Relaxed structures: Fm-3m PbSe(100) on Fm-3m CaO(100)

5 cells of PbSe(100) on 9 of CaO(100), with [031] along [011]; the film is strained by +4.7% and +4.7% in the plane and −1.3% along its normal. The learned potential PET-MAD placed the film on the substrate, for up to three pairs of terminations. DFT then relaxed up to 6 Å on each side of the interface, with the rest of the substrate held and the rest of the film rigid, and the same atoms of each slab alone.

The interface (72 Ca, 72 O, 40 Pb and 40 Se atoms), relaxed in r2SCAN+rVV10:
224
Lattice="10.1675 0 0 0 10.1675 0 0 0 56" pbc="T T F"
Ca 1.696 1.692 7.463
Ca 5.085 1.692 7.463
Ca 8.474 1.692 7.463
O -0.001 3.386 7.494
O 3.389 3.386 7.494
O 6.778 3.386 7.494
Ca 1.696 5.081 7.463
Ca 5.085 5.081 7.463
Ca 8.474 5.081 7.463
O -0.001 6.775 7.494
O 3.389 6.775 7.494
O 6.778 6.775 7.494
Ca 1.696 8.47 7.463
Ca 5.085 8.47 7.463
Ca 8.474 8.47 7.463
O -0.001 10.165 7.494
O 3.389 10.165 7.494
O 6.778 10.165 7.494
O 1.694 1.694 9.839
O 5.083 1.694 9.839
O 8.472 1.694 9.839
Ca 0.001 3.388 9.829
Ca 3.39 3.388 9.829
Ca 6.779 3.388 9.829
O 1.694 5.084 9.839
O 5.083 5.084 9.839
O 8.472 5.084 9.839
Ca 0.001 6.777 9.829
Ca 3.39 6.777 9.829
Ca 6.779 6.777 9.829
O 1.694 8.473 9.839
O 5.083 8.473 9.839
O 8.472 8.473 9.839
Ca 0.001 10.166 9.829
Ca 3.39 10.166 9.829
Ca 6.779 10.166 9.829
O 0 0 12.221
O 3.389 0 12.221
O 6.778 0 12.221
Ca 1.695 1.695 12.221
Ca 5.084 1.695 12.221
Ca 8.473 1.695 12.221
O 0 3.389 12.221
O 3.389 3.389 12.221
O 6.778 3.389 12.221
Ca 1.695 5.084 12.221
Ca 5.084 5.084 12.221
Ca 8.473 5.084 12.221
O 0 6.778 12.221
O 3.389 6.778 12.221
O 6.778 6.778 12.221
Ca 1.695 8.473 12.221
Ca 5.084 8.473 12.221
Ca 8.473 8.473 12.221
Ca 0 0 14.617
Ca 3.389 0 14.617
Ca 6.778 0 14.617
O 1.695 1.695 14.617
O 5.084 1.695 14.617
O 8.473 1.695 14.617
Ca 0 3.389 14.617
Ca 3.389 3.389 14.617
Ca 6.778 3.389 14.617
O 1.695 5.084 14.617
O 5.084 5.084 14.617
O 8.473 5.084 14.617
Ca 0 6.778 14.617
Ca 3.389 6.778 14.617
Ca 6.778 6.778 14.617
O 1.695 8.473 14.617
O 5.084 8.473 14.617
O 8.473 8.473 14.617
O 0 0 17.014
O 3.389 0 17.014
O 6.778 0 17.014
Ca 1.695 1.695 17.014
Ca 5.084 1.695 17.014
Ca 8.473 1.695 17.014
O 0 3.389 17.014
O 3.389 3.389 17.014
O 6.778 3.389 17.014
Ca 1.695 5.084 17.014
Ca 5.084 5.084 17.014
Ca 8.473 5.084 17.014
O 0 6.778 17.014
O 3.389 6.778 17.014
O 6.778 6.778 17.014
Ca 1.695 8.473 17.014
Ca 5.084 8.473 17.014
Ca 8.473 8.473 17.014
Ca 0 0 19.41
Ca 3.389 0 19.41
Ca 6.778 0 19.41
O 1.695 1.695 19.41
O 5.084 1.695 19.41
O 8.473 1.695 19.41
Ca 0 3.389 19.41
Ca 3.389 3.389 19.41
Ca 6.778 3.389 19.41
O 1.695 5.084 19.41
O 5.084 5.084 19.41
O 8.473 5.084 19.41
Ca 0 6.778 19.41
Ca 3.389 6.778 19.41
Ca 6.778 6.778 19.41
O 1.695 8.473 19.41
O 5.084 8.473 19.41
O 8.473 8.473 19.41
O 6.799 0.016 21.818
O 10.143 0.03 21.816
Ca 1.701 1.698 21.779
Ca 5.087 1.686 21.804
Ca 8.46 1.696 21.812
O 0.004 3.39 21.829
O 3.389 3.415 21.821
O 6.772 3.37 21.817
Ca 1.705 5.085 21.802
Ca 5.074 5.099 21.796
Ca 8.471 5.082 21.78
O 0.02 6.753 21.816
O 3.362 6.766 21.814
O 6.786 6.792 21.785
Ca 1.683 8.466 21.793
Ca 5.087 8.472 21.787
Ca 8.483 8.486 21.802
O 3.393 10.156 21.782
O 1.731 1.712 24.027
O 8.456 5.047 24.031
O 5.073 1.652 24.13
O 5.087 5.148 24.095
Ca 6.813 6.79 24.131
O 1.651 8.481 24.082
O 5.089 8.466 24.086
O 8.513 8.48 24.116
Ca 3.361 10.142 24.123
Ca 0.055 0.009 24.205
Ca 3.443 3.333 24.216
Ca 0.004 3.38 24.179
Ca 6.71 3.467 24.186
Ca 3.418 6.839 24.223
Ca 10.118 6.787 24.204
Ca 6.745 10.118 24.232
O 8.448 1.74 24.405
O 1.7 5.055 24.447
Pb 8.249 2.148 26.858
Pb 1.761 4.846 26.928
Se 0.822 1.518 27.152
Se 4.896 3.577 27.172
Se 9.132 5.782 27.181
Se 2.973 7.544 27.215
Se 7.009 9.717 27.24
Pb 4.236 0.773 27.349
Pb 5.662 6.436 27.358
Pb 9.924 8.57 27.356
Se 4.057 0.599 30.139
Pb 0.728 1.602 30.078
Pb 9.032 5.511 30.112
Se 5.936 6.606 30.142
Se 8.044 2.542 30.161
Pb 4.846 3.607 30.172
Se 1.899 4.643 30.212
Pb 2.84 7.507 30.193
Se 10.059 8.68 30.17
Pb 6.972 9.82 30.244
Pb 3.924 0.551 33.28
Se 0.874 1.567 33.28
Pb 7.991 2.584 33.28
Se 4.941 3.601 33.28
Pb 1.891 4.618 33.28
Se 9.008 5.634 33.28
Pb 5.958 6.651 33.28
Se 2.907 7.668 33.28
Pb 10.024 8.685 33.28
Se 6.974 9.702 33.28
Se 3.924 0.551 36.312
Pb 0.874 1.567 36.312
Se 7.991 2.584 36.312
Pb 4.941 3.601 36.312
Se 1.891 4.618 36.312
Pb 9.008 5.634 36.312
Se 5.958 6.651 36.312
Pb 2.907 7.668 36.312
Se 10.024 8.685 36.312
Pb 6.974 9.702 36.312
Pb 3.924 0.551 39.344
Se 0.874 1.567 39.344
Pb 7.991 2.584 39.344
Se 4.941 3.601 39.344
Pb 1.891 4.618 39.344
Se 9.008 5.634 39.344
Pb 5.958 6.651 39.344
Se 2.907 7.668 39.344
Pb 10.024 8.685 39.344
Se 6.974 9.702 39.344
Se 3.924 0.551 42.377
Pb 0.874 1.567 42.377
Se 7.991 2.584 42.377
Pb 4.941 3.601 42.377
Se 1.891 4.618 42.377
Pb 9.008 5.634 42.377
Se 5.958 6.651 42.377
Pb 2.907 7.668 42.377
Se 10.024 8.685 42.377
Pb 6.974 9.702 42.377
Pb 3.929 0.554 45.62
Se 0.992 1.453 45.62
Pb 7.996 2.588 45.62
Se 5.059 3.487 45.62
Pb 1.895 4.622 45.62
Se 9.126 5.52 45.62
Pb 5.962 6.655 45.62
Se 3.025 7.554 45.62
Pb 10.029 8.689 45.62
Se 7.092 9.587 45.62
Pb 0.784 1.647 48.448
Pb 4.851 3.68 48.448
Pb 8.918 5.714 48.448
Pb 2.817 7.747 48.448
Pb 6.884 9.781 48.448
Se 4.075 0.358 48.477
Se 8.142 2.391 48.477
Se 2.041 4.425 48.477
Se 6.108 6.458 48.477
Se 0.008 8.492 48.477

The strained slab of Fm-3m PbSe(100) alone (40 Pb and 40 Se atoms), relaxed in r2SCAN+rVV10:
80
Lattice="10.1675 0 0 0 10.1675 0 0 0 34.56" pbc="T T F"
Pb 3.718 0.465 6.709
Se 0.993 1.649 6.655
Pb 7.785 2.495 6.71
Se 5.063 3.683 6.655
Pb 1.684 4.532 6.708
Se 9.127 5.715 6.655
Pb 5.75 6.566 6.71
Se 3.028 7.751 6.653
Pb 9.818 8.596 6.71
Se 7.097 9.781 6.654
Pb 0.761 1.525 9.539
Pb 4.829 3.56 9.539
Pb 8.895 5.591 9.539
Pb 2.794 7.626 9.539
Pb 6.863 9.658 9.537
Se 3.985 0.604 9.556
Se 8.052 2.637 9.556
Se 1.951 4.67 9.556
Se 6.02 6.703 9.556
Se 10.086 8.736 9.556
Pb 3.849 0.536 12.734
Se 0.799 1.552 12.734
Pb 7.916 2.569 12.734
Se 4.866 3.586 12.734
Pb 1.815 4.603 12.734
Se 8.933 5.619 12.734
Pb 5.883 6.636 12.734
Se 2.832 7.653 12.734
Pb 9.95 8.67 12.734
Se 6.899 9.687 12.734
Se 3.849 0.536 15.766
Pb 0.799 1.552 15.766
Se 7.916 2.569 15.766
Pb 4.866 3.586 15.766
Se 1.815 4.603 15.766
Pb 8.933 5.619 15.766
Se 5.883 6.636 15.766
Pb 2.832 7.653 15.766
Se 9.95 8.67 15.766
Pb 6.899 9.687 15.766
Pb 3.849 0.536 18.798
Se 0.799 1.552 18.798
Pb 7.916 2.569 18.798
Se 4.866 3.586 18.798
Pb 1.815 4.603 18.798
Se 8.933 5.619 18.798
Pb 5.883 6.636 18.798
Se 2.832 7.653 18.798
Pb 9.95 8.67 18.798
Se 6.899 9.687 18.798
Se 3.849 0.536 21.83
Pb 0.799 1.552 21.83
Se 7.916 2.569 21.83
Pb 4.866 3.586 21.83
Se 1.815 4.603 21.83
Pb 8.933 5.619 21.83
Se 5.883 6.636 21.83
Pb 2.832 7.653 21.83
Se 9.95 8.67 21.83
Pb 6.899 9.687 21.83
Pb 3.854 0.539 25.073
Se 0.917 1.438 25.073
Pb 7.921 2.573 25.073
Se 4.984 3.472 25.073
Pb 1.82 4.607 25.073
Se 9.051 5.505 25.073
Pb 5.887 6.64 25.073
Se 2.95 7.539 25.073
Pb 9.954 8.674 25.073
Se 7.017 9.572 25.073
Se 4 0.343 27.931
Pb 0.709 1.632 27.901
Se 8.067 2.376 27.931
Pb 4.776 3.665 27.901
Se 1.966 4.41 27.931
Pb 8.843 5.699 27.901
Se 6.033 6.443 27.931
Pb 2.742 7.732 27.901
Se 10.1 8.477 27.931
Pb 6.809 9.766 27.901
